Relaxed surfaces of Al5Sb3Te3 (Pmm2)

Miller indices refer to the conventional cell with roughly a = 4.3 Å, b = 13.0 Å, c = 6.2 Å. A slab's termination, or an adsorbate's site, needn't be the most stable one. Unless it was free, the lattice is the bulk crystal's, which may come from another functional.

A (010) slab with H added as an adsorbate (10 Al, 1 H, 6 Sb and 6 Te atoms, net moment 1 μB), relaxed in r2SCAN+rVV10 with the first 13 atoms held:
23
Lattice="6.1141 0 0 0 8.567 0 0 0 27.1267" pbc="T T F"
Te 1.693 0 5.989
Al 0.075 0 7.8
Te 4.373 2.115 7.79
Te 4.373 6.452 7.79
Al 5.666 4.283 8.5
Sb 1.395 0 10.118
Al 3.044 2.058 10.1
Sb 1.596 4.283 10.105
Al 3.044 6.509 10.1
Sb 4.548 2.142 12.313
Al 0.008 4.283 12.263
Sb 4.548 6.425 12.313
Al 0.008 0 12.363
Al 3.033 2.145 14.51
Sb 1.47 4.283 14.48
Al 3.033 6.421 14.51
Sb 1.483 8.566 14.56
Al 6.057 4.282 16.673
Al 6.048 8.561 16.737
Te 4.407 2.147 16.764
Te 4.402 6.411 16.768
H 0.743 8.565 18.09
Te 1.514 4.296 18.634

A (010) slab with H added as an adsorbate (10 Al, 1 H, 6 Sb and 6 Te atoms, net moment 1 μB), relaxed in r2SCAN+rVV10 with the first 13 atoms held:
23
Lattice="6.1141 0 0 0 8.567 0 0 0 27.1267" pbc="T T F"
Te 1.693 0 5.989
Al 0.075 0 7.8
Te 4.373 2.115 7.79
Te 4.373 6.452 7.79
Al 5.666 4.283 8.5
Sb 1.395 0 10.118
Al 3.044 2.058 10.1
Sb 1.596 4.283 10.105
Al 3.044 6.509 10.1
Sb 4.548 2.142 12.313
Al 0.008 4.283 12.263
Sb 4.548 6.425 12.313
Al 0.008 0 12.363
H 4.388 0.008 14.497
Al 3.063 2.147 14.546
Sb 1.474 4.279 14.464
Al 3.06 6.412 14.545
Sb 1.531 8.565 14.547
Al 5.355 0.002 15.792
Al 0.008 4.283 16.681
Te 4.37 2.221 16.861
Te 4.373 6.348 16.859
Te 1.501 4.271 18.699

A (010) slab with H added as an adsorbate (10 Al, 1 H, 6 Sb and 6 Te atoms, net moment 0.7 μB), relaxed in r2SCAN+rVV10 with the first 13 atoms held:
23
Lattice="6.1141 0 0 0 8.567 0 0 0 27.1267" pbc="T T F"
Te 1.693 0 5.989
Al 0.075 0 7.8
Te 4.373 2.115 7.79
Te 4.373 6.452 7.79
Al 5.666 4.283 8.5
Sb 1.395 0 10.118
Al 3.044 2.058 10.1
Sb 1.596 4.283 10.105
Al 3.044 6.509 10.1
Sb 4.548 2.142 12.313
Al 0.008 4.283 12.263
Sb 4.548 6.425 12.313
Al 0.008 0 12.363
Al 3.034 2.171 14.508
Sb 1.443 4.289 14.488
Al 3.048 6.405 14.517
Sb 1.542 0 14.566
Al 5.199 0 15.506
Al 6.041 4.23 16.666
Te 4.342 2.171 16.818
Te 4.397 6.36 16.802
H 2.171 5.273 18.53
Te 1.121 4.044 18.931

A (010) slab (10 Al, 6 Sb and 6 Te atoms), relaxed in r2SCAN+rVV10 with the first 13 atoms held:
22
Lattice="6.1141 0 0 0 8.567 0 0 0 27.1267" pbc="T T F"
Te 1.693 0 5.989
Al 0.075 0 7.8
Te 4.373 2.115 7.79
Te 4.373 6.452 7.79
Al 5.666 4.283 8.5
Sb 1.395 0 10.118
Al 3.044 2.058 10.1
Sb 1.596 4.283 10.105
Al 3.044 6.509 10.1
Sb 4.548 2.142 12.313
Al 0.008 4.283 12.263
Sb 4.548 6.425 12.313
Al 0.008 0 12.363
Sb 1.598 0 14.52
Al 3.044 2.225 14.528
Sb 1.396 4.283 14.508
Al 3.044 6.342 14.528
Al 5.665 -0.001 16.123
Te 4.373 2.167 16.836
Al 0.077 4.283 16.825
Te 4.373 6.399 16.836
Te 1.692 4.282 18.638
